Relaxed surfaces of Ir3Si2 (P-3m1)

Miller indices refer to the conventional cell with roughly a = 4.0 Å, c = 5.2 Å. A slab's termination, or an adsorbate's site, needn't be the most stable one. Unless it was free, the lattice is the bulk crystal's, which may come from another functional.

A (10-11) slab (9 Ir and 6 Si atoms), relaxed in r2SCAN:
15
Lattice="3.9764 0 0 1.9882 6.1971 0 0 0 22.6905" pbc="T T F"
Si 1.988 0.204 7.352
Ir 3.977 0.199 8.474
Ir 1.988 2.304 8.566
Ir 3.976 4.332 8.581
Si 3.976 2.137 9.814
Si 1.988 4.514 9.934
Ir 1.988 2.37 11.345
Ir 3.976 4.433 11.34
Ir 3.977 0.307 11.35
Si 1.988 0.225 12.757
Si 3.977 2.603 12.876
Ir 3.977 0.408 14.11
Ir 1.988 2.436 14.125
Ir 3.976 4.54 14.216
Si 1.988 4.535 15.338

A (10-11) slab with H2O added as an adsorbate (2 H, 18 Ir, 1 O and 12 Si atoms), relaxed in r2SCAN with the first 18 atoms held:
33
Lattice="1.9882 6.1971 0 -7.9529 0 0 0 0 22.6905" pbc="T T F"
Si -5.965 0.204 6.102
Si -1.988 0.204 6.102
Ir -3.976 0.199 7.224
Ir 0 0.199 7.224
Ir -5.965 2.304 7.316
Ir -1.988 2.304 7.316
Ir -3.977 4.332 7.331
Ir 0 4.332 7.331
Si -3.977 2.137 8.564
Si 0 2.137 8.564
Si -5.965 4.514 8.684
Si -1.988 4.514 8.684
Ir -3.976 0.307 10.1
Ir 0 0.307 10.1
Ir -5.965 2.37 10.095
Ir -1.988 2.37 10.095
Ir -3.977 4.433 10.09
Ir 0 4.433 10.09
Si -5.962 0.21 11.511
Si -1.99 0.211 11.496
Si -3.992 2.583 11.627
Si 0.021 2.595 11.624
Ir -0.02 0.386 12.847
Ir -3.954 0.355 12.858
Ir -5.96 2.354 12.92
Ir -1.986 2.413 12.871
Ir -3.976 4.513 12.972
Ir 0.008 4.515 12.969
Si -1.982 4.511 14.1
Si -5.963 4.588 14.095
H -5.109 1.203 15.147
H -6.636 1.118 15.173
O -5.907 1.762 15.171

A (10-11) slab with H2O added as an adsorbate (2 H, 18 Ir, 1 O and 12 Si atoms), relaxed in r2SCAN with the first 18 atoms held:
33
Lattice="1.9882 6.1971 0 -7.9529 0 0 0 0 22.6905" pbc="T T F"
Si -5.965 0.204 6.102
Si -1.988 0.204 6.102
Ir -3.976 0.199 7.224
Ir 0 0.199 7.224
Ir -5.965 2.304 7.316
Ir -1.988 2.304 7.316
Ir -3.977 4.332 7.331
Ir 0 4.332 7.331
Si -3.977 2.137 8.564
Si 0 2.137 8.564
Si -5.965 4.514 8.684
Si -1.988 4.514 8.684
Ir -3.976 0.307 10.1
Ir 0 0.307 10.1
Ir -5.965 2.37 10.095
Ir -1.988 2.37 10.095
Ir -3.977 4.433 10.09
Ir 0 4.433 10.09
Si -5.96 0.226 11.518
Si -1.993 0.198 11.507
Si -3.971 2.608 11.623
Si -0.007 2.606 11.636
Ir -3.967 0.422 12.887
Ir -0.012 0.403 12.86
Ir -5.961 2.439 12.868
Ir -1.995 2.405 12.9
Ir -4.014 4.536 12.986
Ir 0.027 4.528 13.006
Si -1.991 4.537 14.016
Si -5.964 4.547 14.148
H -3.262 4.104 15.945
O -2.286 4.177 15.95
H -1.945 3.277 16.089

A (10-11) slab with NH3 added as an adsorbate (3 H, 18 Ir, 1 N and 12 Si atoms), relaxed in r2SCAN with the first 18 atoms held:
34
Lattice="1.9882 6.1971 0 -7.9529 0 0 0 0 22.6905" pbc="T T F"
Si -5.965 0.204 6.102
Si -1.988 0.204 6.102
Ir -3.976 0.199 7.224
Ir 0 0.199 7.224
Ir -5.965 2.304 7.316
Ir -1.988 2.304 7.316
Ir -3.977 4.332 7.331
Ir 0 4.332 7.331
Si -3.977 2.137 8.564
Si 0 2.137 8.564
Si -5.965 4.514 8.684
Si -1.988 4.514 8.684
Ir -3.976 0.307 10.1
Ir 0 0.307 10.1
Ir -5.965 2.37 10.095
Ir -1.988 2.37 10.095
Ir -3.977 4.433 10.09
Ir 0 4.433 10.09
Si -5.962 0.218 11.51
Si -1.99 0.211 11.489
Si -4.006 2.584 11.625
Si 0.034 2.598 11.621
Ir -0.03 0.395 12.842
Ir -3.947 0.364 12.854
Ir -1.986 2.418 12.861
Ir -5.961 2.348 12.955
Ir -3.975 4.517 12.966
Ir 0.005 4.518 12.964
Si -1.984 4.506 14.095
Si -5.963 4.607 14.091
H -5.946 0.724 15.093
N -5.957 1.742 15.056
H -6.789 2.075 15.532
H -5.136 2.093 15.538

A (10-11) slab with NH3 added as an adsorbate (3 H, 18 Ir, 1 N and 12 Si atoms), relaxed in r2SCAN with the first 18 atoms held:
34
Lattice="1.9882 6.1971 0 -7.9529 0 0 0 0 22.6905" pbc="T T F"
Si -5.965 0.204 6.102
Si -1.988 0.204 6.102
Ir -3.976 0.199 7.224
Ir 0 0.199 7.224
Ir -5.965 2.304 7.316
Ir -1.988 2.304 7.316
Ir -3.977 4.332 7.331
Ir 0 4.332 7.331
Si -3.977 2.137 8.564
Si 0 2.137 8.564
Si -5.965 4.514 8.684
Si -1.988 4.514 8.684
Ir -3.976 0.307 10.1
Ir 0 0.307 10.1
Ir -5.965 2.37 10.095
Ir -1.988 2.37 10.095
Ir -3.977 4.433 10.09
Ir 0 4.433 10.09
Si -5.969 0.203 11.503
Si -1.98 0.227 11.519
Si -3.986 2.604 11.639
Si 0.009 2.617 11.627
Ir -3.984 0.404 12.86
Ir 0.015 0.427 12.892
Ir -5.974 2.404 12.911
Ir -1.981 2.442 12.869
Ir -3.935 4.533 12.997
Ir -0.039 4.543 12.992
Si -5.965 4.53 14.011
Si -1.985 4.548 14.16
N -5.973 4.492 15.971
H -6.269 3.571 16.286
H -5.032 4.685 16.308
H 1.329 5.192 16.318
